Relaxed structures from a DFT study of Mn on Rh's site at the 1/2⟨110⟩ 60° dislocation in Rh (Fm-3m)

They can include metastable forms and reference structures, such as a clean host or a free molecule. Learned potentials proposed many of the starting structures, and made any amorphous part.

The defect in the dipole's cell (MnRh629, net moment 2.5 μB), relaxed in PBEsol with the first 426 atoms held:
630
Lattice="40.6923 0 -0.6684 1.2043 26.2167 0.6924 0 0 8.0214" pbc="T T T"
Rh 39.639 9.877 -0.299
Rh 22.783 5.244 -0.15
Rh 38.204 7.618 -0.202
Rh 35.098 9.699 -0.171
Rh 36.579 11.949 -0.233
Rh 33.828 0.95 -0.06
Rh 30.61 3.037 -0.112
Rh 35.337 3.162 -0.056
Rh 27.461 5.187 -0.125
Rh 32.133 5.243 -0.098
Rh 36.815 5.379 -0.078
Rh 24.398 7.395 -0.107
Rh 29.011 7.377 -0.102
Rh 19.806 7.525 -0.113
Rh 33.62 7.463 -0.122
Rh 25.966 9.565 -0.075
Rh 30.534 9.587 -0.102
Rh 21.406 9.667 -0.066
Rh 32.038 11.811 -0.119
Rh 38.6 1.124 0.007
Rh 40.088 3.338 0.003
Rh 2.021 7.829 0.24
Rh 0.868 5.543 0.703
Rh 36.815 22.917 0.705
Rh 38.303 25.131 0.701
Rh 2.701 1.299 0.774
Rh 40.088 20.876 0.786
Rh 41.566 23.092 0.764
Rh 7.524 1.367 0.937
Rh 4.237 3.482 0.891
Rh 40.325 14.306 0.942
Rh 38.699 18.637 0.91
Rh 12.33 1.321 1.006
Rh 9.119 3.534 1.036
Rh 40.47 7.722 1.049
Rh 38.845 12.043 1.031
Rh 37.264 16.377 1.008
Rh 13.991 3.427 1.091
Rh 5.761 5.64 1.101
Rh 37.373 9.78 1.11
Rh 35.793 14.118 1.095
Rh 25.124 5.201 1.198
Rh 29.797 5.202 1.227
Rh 20.435 5.313 1.179
Rh 34.471 5.305 1.249
Rh 15.682 5.508 1.171
Rh 10.679 5.668 1.161
Rh 22.096 7.448 1.227
Rh 26.704 7.371 1.234
Rh 31.317 7.41 1.23
Rh 35.918 7.533 1.186
Rh 17.535 7.624 1.223
Rh 13.092 7.872 1.235
Rh 32.817 9.634 1.207
Rh 34.31 11.87 1.167
Rh 36.211 1.033 1.312
Rh 32.972 3.09 1.255
Rh 37.709 3.246 1.306
Rh 39.172 5.462 1.281
Rh 8.712 7.89 1.279
Rh 23.683 9.601 1.267
Rh 28.251 9.561 1.252
Rh 19.139 9.757 1.275
Rh 14.644 9.988 1.295
Rh 10.167 10.113 1.344
Rh 16.198 12.118 1.341
Rh 4.257 7.856 1.431
Rh 5.706 10.07 1.444
Rh 7.198 12.293 1.428
Rh 11.697 12.292 1.371
Rh 13.247 14.443 1.402
Rh 8.709 14.504 1.432
Rh 14.805 16.59 1.442
Rh 2.382 25.305 1.436
Rh 2.685 12.212 1.54
Rh 4.172 14.444 1.496
Rh 1.112 16.556 1.548
Rh 5.676 16.668 1.478
Rh 10.244 16.691 1.451
Rh 2.59 18.792 1.498
Rh 7.199 18.879 1.478
Rh 11.812 18.861 1.483
Rh 4.077 21.012 1.474
Rh 13.427 21.012 1.526
Rh 8.749 21.069 1.501
Rh 5.6 23.218 1.488
Rh 7.151 25.407 1.544
Rh 1.209 9.975 1.613
Rh 15.054 23.141 1.586
Rh 10.326 23.24 1.551
Rh 11.919 25.398 1.622
Rh 35.906 25.035 1.999
Rh 0.304 1.219 2.051
Rh 1.797 3.434 2.077
Rh 37.731 20.793 2.1
Rh 39.194 23.009 2.075
Rh 40.692 25.222 2.07
Rh 5.11 1.342 2.204
Rh 40.986 18.722 2.196
Rh 9.931 1.367 2.315
Rh 6.673 3.512 2.323
Rh 3.327 5.594 2.303
Rh 41.111 12.137 2.288
Rh 39.531 16.474 2.272
Rh 36.434 18.532 2.334
Rh 14.732 1.227 2.363
Rh 16.392 3.313 2.441
Rh 11.568 3.517 2.406
Rh 39.639 9.877 2.374
Rh 36.579 11.949 2.441
Rh 38.059 14.212 2.351
Rh 22.783 5.244 2.524
Rh 27.461 5.187 2.549
Rh 18.073 5.403 2.511
Rh 13.223 5.612 2.504
Rh 8.193 5.663 2.482
Rh 38.204 7.618 2.472
Rh 35.098 9.699 2.502
Rh 33.828 0.95 2.613
Rh 30.61 3.037 2.562
Rh 35.337 3.162 2.617
Rh 32.133 5.243 2.576
Rh 36.815 5.379 2.596
Rh 24.398 7.395 2.567
Rh 29.011 7.377 2.572
Rh 19.806 7.525 2.561
Rh 33.62 7.463 2.552
Rh 15.296 7.746 2.563
Rh 10.905 7.923 2.589
Rh 25.966 9.565 2.599
Rh 30.534 9.587 2.572
Rh 21.406 9.667 2.608
Rh 16.886 9.868 2.619
Rh 32.038 11.811 2.554
Rh 38.6 1.124 2.681
Rh 40.088 3.338 2.677
Rh 6.492 7.859 2.666
Rh 7.936 10.096 2.723
Rh 12.404 10.082 2.652
Rh 18.446 12.002 2.666
Rh 13.949 12.223 2.691
Rh 9.446 12.31 2.731
Rh 15.511 14.36 2.73
Rh 4.946 12.263 2.812
Rh 6.442 14.485 2.795
Rh 10.978 14.492 2.751
Rh 3.393 16.621 2.843
Rh 7.96 16.694 2.798
Rh 12.528 16.655 2.783
Rh 4.893 18.845 2.82
Rh 14.114 18.809 2.823
Rh 9.506 18.885 2.816
Rh 1.739 20.95 2.801
Rh 6.413 21.054 2.822
Rh 3.238 23.165 2.794
Rh 4.764 25.371 2.82
Rh 2.021 7.829 2.913
Rh 3.464 10.04 2.855
Rh 1.901 14.385 2.884
Rh 11.086 21.055 2.852
Rh 7.963 23.243 2.859
Rh 12.687 23.206 2.908
Rh 9.538 25.418 2.928
Rh 14.3 25.339 2.979
Rh 2.701 1.299 3.447
Rh 0.868 5.543 3.376
Rh 36.815 22.917 3.379
Rh 41.566 23.092 3.438
Rh 38.303 25.131 3.375
Rh 40.088 20.876 3.459
Rh 7.524 1.367 3.611
Rh 4.237 3.482 3.565
Rh 40.325 14.306 3.616
Rh 38.699 18.637 3.584
Rh 12.33 1.321 3.679
Rh 9.119 3.534 3.71
Rh 40.47 7.722 3.722
Rh 38.845 12.043 3.705
Rh 37.264 16.377 3.682
Rh 13.991 3.427 3.765
Rh 15.682 5.508 3.845
Rh 5.761 5.64 3.775
Rh 10.679 5.668 3.835
Rh 37.373 9.78 3.784
Rh 34.31 11.87 3.84
Rh 35.793 14.118 3.769
Rh 32.972 3.09 3.929
Rh 25.124 5.201 3.871
Rh 29.797 5.202 3.901
Rh 20.435 5.313 3.852
Rh 34.471 5.305 3.923
Rh 22.096 7.448 3.901
Rh 26.704 7.371 3.908
Rh 31.317 7.41 3.904
Rh 35.918 7.533 3.86
Rh 17.535 7.624 3.897
Rh 13.092 7.872 3.909
Rh 23.683 9.601 3.941
Rh 28.251 9.561 3.926
Rh 32.817 9.634 3.881
Rh 19.139 9.757 3.949
Rh 36.211 1.033 3.985
Rh 37.709 3.246 3.98
Rh 39.172 5.462 3.955
Rh 8.712 7.89 3.953
Rh 14.644 9.988 3.969
Rh 10.167 10.113 4.018
Rh 16.198 12.118 4.015
Rh 11.697 12.292 4.044
Rh 4.257 7.856 4.105
Rh 5.706 10.07 4.117
Rh 7.198 12.293 4.102
Rh 13.247 14.443 4.076
Rh 8.709 14.504 4.106
Rh 14.805 16.59 4.116
Rh 10.244 16.691 4.125
Rh 4.077 21.012 4.148
Rh 2.382 25.305 4.11
Rh 2.685 12.212 4.213
Rh 4.172 14.444 4.17
Rh 1.112 16.556 4.222
Rh 5.676 16.668 4.152
Rh 2.59 18.792 4.172
Rh 7.199 18.879 4.152
Rh 11.812 18.861 4.156
Rh 13.427 21.012 4.2
Rh 8.749 21.069 4.175
Rh 5.6 23.218 4.161
Rh 10.326 23.24 4.225
Rh 7.151 25.407 4.217
Rh 1.209 9.975 4.286
Rh 15.054 23.141 4.26
Rh 11.919 25.398 4.295
Rh 0.304 1.219 4.725
Rh 39.194 23.009 4.749
Rh 35.906 25.035 4.672
Rh 40.692 25.222 4.744
Rh 1.797 3.434 4.751
Rh 37.731 20.793 4.774
Rh 5.11 1.342 4.877
Rh 39.531 16.474 4.946
Rh 40.986 18.722 4.87
Rh 14.732 1.227 5.036
Rh 9.931 1.367 4.989
Rh 6.672 3.512 4.996
Rh 3.327 5.594 4.977
Rh 39.639 9.877 5.048
Rh 41.111 12.137 4.962
Rh 38.059 14.212 5.025
Rh 36.434 18.532 5.008
Rh 16.392 3.313 5.115
Rh 11.568 3.517 5.079
Rh 38.204 7.618 5.146
Rh 36.579 11.949 5.114
Rh 30.61 3.037 5.236
Rh 22.783 5.244 5.198
Rh 27.461 5.187 5.223
Rh 32.133 5.243 5.25
Rh 18.073 5.403 5.184
Rh 13.223 5.612 5.177
Rh 8.193 5.663 5.156
Rh 24.398 7.395 5.241
Rh 29.011 7.377 5.246
Rh 19.806 7.525 5.234
Rh 33.62 7.463 5.226
Rh 15.296 7.746 5.237
Rh 30.534 9.587 5.246
Rh 35.098 9.699 5.176
Rh 32.038 11.811 5.228
Rh 33.828 0.95 5.287
Rh 35.337 3.162 5.291
Rh 40.088 3.338 5.35
Rh 36.815 5.379 5.27
Rh 6.492 7.859 5.34
Rh 10.905 7.923 5.263
Rh 25.966 9.565 5.272
Rh 21.406 9.667 5.282
Rh 16.886 9.868 5.293
Rh 12.404 10.082 5.325
Rh 18.446 12.002 5.34
Rh 38.6 1.124 5.354
Rh 7.936 10.096 5.397
Rh 13.949 12.223 5.365
Rh 9.446 12.31 5.404
Rh 15.511 14.36 5.403
Rh 10.978 14.492 5.425
Rh 3.464 10.04 5.529
Rh 4.946 12.263 5.486
Rh 6.442 14.485 5.469
Rh 3.393 16.621 5.517
Rh 7.96 16.694 5.472
Rh 12.528 16.655 5.456
Rh 4.893 18.845 5.494
Rh 14.114 18.809 5.497
Rh 9.506 18.885 5.49
Rh 1.739 20.95 5.475
Rh 6.413 21.054 5.496
Rh 11.086 21.055 5.526
Rh 3.238 23.165 5.468
Rh 7.963 23.243 5.533
Rh 4.764 25.371 5.494
Rh 2.021 7.829 5.587
Rh 1.901 14.385 5.557
Rh 12.687 23.206 5.582
Rh 9.538 25.418 5.602
Rh 14.3 25.339 5.653
Rh 0.868 5.543 6.05
Rh 38.303 25.131 6.049
Rh 2.701 1.299 6.121
Rh 40.088 20.876 6.133
Rh 36.815 22.917 6.052
Rh 41.566 23.092 6.112
Rh 4.237 3.482 6.239
Rh 7.524 1.367 6.284
Rh 40.325 14.306 6.29
Rh 38.699 18.637 6.258
Rh 12.33 1.321 6.353
Rh 13.991 3.427 6.438
Rh 9.119 3.534 6.383
Rh 5.761 5.64 6.449
Rh 40.47 7.722 6.396
Rh 38.845 12.043 6.378
Rh 35.793 14.118 6.442
Rh 37.264 16.377 6.356
Rh 25.124 5.201 6.545
Rh 20.435 5.313 6.526
Rh 15.682 5.508 6.518
Rh 10.679 5.668 6.509
Rh 35.918 7.533 6.533
Rh 37.373 9.78 6.457
Rh 34.31 11.87 6.514
Rh 32.972 3.09 6.603
Rh 29.797 5.202 6.575
Rh 34.471 5.305 6.596
Rh 39.172 5.462 6.629
Rh 22.096 7.448 6.574
Rh 26.704 7.371 6.581
Rh 31.317 7.41 6.577
Rh 17.535 7.624 6.571
Rh 8.712 7.89 6.627
Rh 13.092 7.872 6.583
Rh 23.683 9.601 6.614
Rh 28.251 9.561 6.599
Rh 32.817 9.634 6.554
Rh 19.139 9.757 6.622
Rh 14.644 9.988 6.643
Rh 36.211 1.033 6.659
Rh 37.709 3.246 6.654
Rh 10.167 10.113 6.691
Rh 16.198 12.118 6.689
Rh 11.697 12.292 6.718
Rh 4.257 7.856 6.778
Rh 5.706 10.071 6.791
Rh 7.198 12.293 6.775
Rh 4.172 14.444 6.843
Rh 13.247 14.443 6.75
Rh 8.709 14.504 6.78
Rh 14.805 16.59 6.79
Rh 5.676 16.668 6.826
Rh 10.244 16.691 6.799
Rh 2.59 18.792 6.846
Rh 7.199 18.879 6.826
Rh 11.812 18.861 6.83
Rh 4.077 21.012 6.821
Rh 8.749 21.069 6.848
Rh 5.6 23.218 6.835
Rh 2.382 25.305 6.784
Rh 2.685 12.212 6.887
Rh 1.112 16.556 6.895
Rh 13.427 21.012 6.874
Rh 15.054 23.141 6.934
Rh 10.326 23.24 6.898
Rh 7.151 25.407 6.891
Rh 1.209 9.975 6.96
Rh 11.919 25.398 6.969
Rh 35.906 25.035 7.346
Rh 0.304 1.219 7.398
Rh 1.797 3.434 7.424
Rh 37.731 20.793 7.447
Rh 39.194 23.009 7.422
Rh 40.692 25.222 7.417
Rh 40.986 18.722 7.544
Rh 5.11 1.342 7.551
Rh 41.111 12.137 7.635
Rh 39.531 16.474 7.62
Rh 14.732 1.227 7.71
Rh 9.931 1.367 7.662
Rh 6.672 3.512 7.67
Rh 3.327 5.594 7.651
Rh 38.059 14.212 7.698
Rh 36.434 18.532 7.681
Rh 16.392 3.313 7.788
Rh 11.568 3.517 7.753
Rh 8.193 5.663 7.829
Rh 18.073 5.403 7.858
Rh 13.223 5.612 7.851
Rh 15.296 7.746 7.911
Rh 10.905 7.924 7.936
Rh 6.492 7.859 8.014
Rh 16.886 9.868 7.967
Rh 12.404 10.082 7.999
Rh 18.446 12.002 8.014
Rh 13.949 12.223 8.038
Rh 7.936 10.096 8.07
Rh 9.446 12.31 8.078
Rh 15.511 14.36 8.078
Rh 6.442 14.485 8.143
Rh 10.978 14.492 8.1
Rh 7.96 16.694 8.146
Rh 12.528 16.655 8.131
Rh 1.739 20.95 8.149
Rh 3.238 23.165 8.142
Rh 3.464 10.04 8.202
Rh 4.946 12.263 8.16
Rh 1.901 14.385 8.232
Rh 3.393 16.621 8.191
Rh 4.893 18.845 8.168
Rh 14.114 18.809 8.171
Rh 9.506 18.885 8.164
Rh 6.413 21.054 8.171
Rh 11.086 21.055 8.2
Rh 7.963 23.243 8.207
Rh 4.764 25.371 8.168
Rh 12.687 23.206 8.256
Rh 14.3 25.339 8.327
Rh 9.538 25.418 8.276
Rh 19.525 1.007 -0.281
Rh 29.057 0.845 -0.165
Rh 24.292 0.853 -0.242
Rh 25.885 3.015 -0.173
Rh 21.158 3.114 -0.209
Rh 33.526 14.041 -0.164
Rh 27.501 11.752 -0.057
Rh 29.013 13.964 -0.053
Rh 22.964 11.814 -0.027
Rh 24.514 13.967 0.005
Rh 26.044 16.155 0.032
Rh 23.12 18.389 0.14
Rh 27.498 18.384 0.1
Mn 25.504 20.579 0.215
Rh 30.455 20.614 0.282
Rh 27.077 22.698 0.342
Rh 22.228 22.823 0.284
Rh 23.885 24.928 0.374
Rh 28.698 24.892 0.448
Rh 31.977 22.772 0.494
Rh 33.511 24.956 0.605
Rh 35.346 20.712 0.676
Rh 17.131 1.117 1.041
Rh 26.672 0.836 1.126
Rh 21.912 0.915 1.073
Rh 23.524 3.049 1.144
Rh 18.782 3.205 1.116
Rh 34.19 18.426 1.135
Rh 31.448 0.886 1.231
Rh 28.248 3.012 1.192
Rh 31.265 13.992 1.237
Rh 32.746 16.214 1.193
Rh 25.233 11.765 1.297
Rh 29.768 11.771 1.254
Rh 20.701 11.897 1.319
Rh 26.764 13.948 1.317
Rh 28.272 16.164 1.326
Rh 22.261 14.034 1.358
Rh 17.765 14.254 1.383
Rh 23.808 16.175 1.396
Rh 19.325 16.389 1.43
Rh 29.719 18.397 1.385
Rh 25.302 18.354 1.453
Rh 20.914 18.513 1.486
Rh 16.404 18.731 1.489
Rh 22.974 20.639 1.547
Rh 18.133 20.854 1.539
Rh 28.033 20.592 1.575
Rh 24.641 22.725 1.646
Rh 19.819 22.943 1.608
Rh 29.543 22.742 1.735
Rh 26.28 24.882 1.738
Rh 21.482 25.026 1.69
Rh 16.687 25.248 1.659
Rh 32.895 20.662 1.76
Rh 31.105 24.913 1.854
Rh 34.418 22.823 1.975
Rh 24.293 0.856 2.431
Rh 19.524 1.008 2.392
Rh 35.002 16.279 2.437
Rh 29.061 0.848 2.51
Rh 25.886 3.015 2.501
Rh 21.159 3.112 2.466
Rh 33.526 14.042 2.51
Rh 22.964 11.813 2.647
Rh 27.501 11.753 2.617
Rh 29.013 13.964 2.622
Rh 30.504 16.185 2.605
Rh 31.955 18.396 2.616
Rh 24.513 13.965 2.678
Rh 20.013 14.139 2.708
Rh 26.044 16.139 2.705
Rh 21.567 16.269 2.753
Rh 17.071 16.499 2.775
Rh 23.117 18.381 2.813
Rh 27.495 18.371 2.772
Rh 18.674 18.632 2.826
Rh 25.559 20.583 2.852
Rh 20.512 20.749 2.883
Rh 15.774 20.943 2.872
Rh 17.429 23.051 2.935
Rh 30.469 20.617 2.959
Rh 27.096 22.717 3.014
Rh 22.221 22.823 2.961
Rh 19.08 25.14 3.009
Rh 23.879 24.934 3.053
Rh 28.69 24.887 3.119
Rh 31.983 22.776 3.168
Rh 33.512 24.958 3.279
Rh 35.343 20.711 3.35
Rh 21.914 0.909 3.748
Rh 17.131 1.117 3.715
Rh 26.674 0.836 3.799
Rh 23.524 3.048 3.817
Rh 18.781 3.205 3.789
Rh 34.191 18.425 3.809
Rh 31.448 0.886 3.905
Rh 28.247 3.012 3.866
Rh 29.768 11.772 3.928
Rh 31.265 13.992 3.911
Rh 32.746 16.213 3.867
Rh 25.233 11.764 3.971
Rh 20.7 11.896 3.993
Rh 22.261 14.034 4.032
Rh 26.764 13.952 3.992
Rh 28.274 16.166 4
Rh 17.765 14.254 4.057
Rh 23.808 16.174 4.07
Rh 19.325 16.388 4.104
Rh 25.301 18.342 4.134
Rh 29.72 18.398 4.058
Rh 20.913 18.513 4.16
Rh 16.404 18.731 4.163
Rh 22.993 20.64 4.219
Rh 28.028 20.594 4.245
Rh 18.135 20.854 4.213
Rh 24.648 22.724 4.322
Rh 19.816 22.946 4.283
Rh 16.687 25.248 4.333
Rh 32.887 20.661 4.432
Rh 29.544 22.743 4.409
Rh 26.28 24.884 4.413
Rh 21.477 25.027 4.362
Rh 31.105 24.914 4.527
Rh 34.415 22.822 4.649
Rh 24.294 0.855 5.107
Rh 19.524 1.008 5.067
Rh 21.158 3.113 5.138
Rh 35.002 16.279 5.111
Rh 29.061 0.849 5.183
Rh 25.886 3.015 5.175
Rh 33.526 14.042 5.184
Rh 22.964 11.813 5.32
Rh 27.501 11.754 5.29
Rh 29.013 13.965 5.295
Rh 30.504 16.184 5.279
Rh 31.956 18.394 5.29
Rh 24.513 13.964 5.353
Rh 20.013 14.139 5.382
Rh 26.044 16.142 5.376
Rh 21.567 16.269 5.428
Rh 17.071 16.499 5.448
Rh 27.494 18.374 5.448
Rh 23.116 18.382 5.487
Rh 18.674 18.631 5.5
Rh 20.512 20.749 5.549
Rh 15.774 20.943 5.544
Rh 25.557 20.586 5.598
Rh 30.468 20.615 5.629
Rh 22.221 22.824 5.631
Rh 17.429 23.051 5.609
Rh 27.095 22.72 5.697
Rh 23.878 24.934 5.719
Rh 19.08 25.14 5.684
Rh 31.981 22.775 5.843
Rh 28.69 24.888 5.795
Rh 35.345 20.711 6.023
Rh 33.512 24.957 5.953
Rh 21.912 0.915 6.422
Rh 17.131 1.117 6.389
Rh 26.672 0.836 6.473
Rh 23.524 3.048 6.491
Rh 28.247 3.012 6.54
Rh 18.782 3.205 6.463
Rh 32.746 16.214 6.542
Rh 34.19 18.426 6.483
Rh 31.448 0.886 6.579
Rh 25.233 11.764 6.646
Rh 29.768 11.771 6.602
Rh 31.265 13.992 6.585
Rh 20.7 11.897 6.667
Rh 26.764 13.948 6.667
Rh 22.261 14.033 6.706
Rh 17.765 14.254 6.731
Rh 23.807 16.173 6.745
Rh 28.272 16.165 6.674
Rh 29.719 18.398 6.731
Rh 19.324 16.389 6.777
Rh 25.298 18.34 6.811
Rh 20.914 18.514 6.834
Rh 16.404 18.731 6.837
Rh 22.967 20.64 6.89
Rh 28.027 20.594 6.916
Rh 18.133 20.854 6.887
Rh 24.655 22.715 7.005
Rh 19.819 22.943 6.957
Rh 21.482 25.026 7.036
Rh 16.687 25.248 7.006
Rh 32.894 20.662 7.107
Rh 29.541 22.742 7.084
Rh 26.281 24.881 7.089
Rh 31.105 24.913 7.2
Rh 34.416 22.822 7.323
Rh 35.002 16.279 7.785
Rh 30.504 16.184 7.953
Rh 31.953 18.397 7.965
Rh 20.013 14.139 8.056
Rh 21.566 16.27 8.101
Rh 17.072 16.499 8.122
Rh 18.675 18.633 8.174
Rh 20.524 20.75 8.227
Rh 15.775 20.943 8.219
Rh 17.43 23.051 8.283
Rh 19.08 25.14 8.357
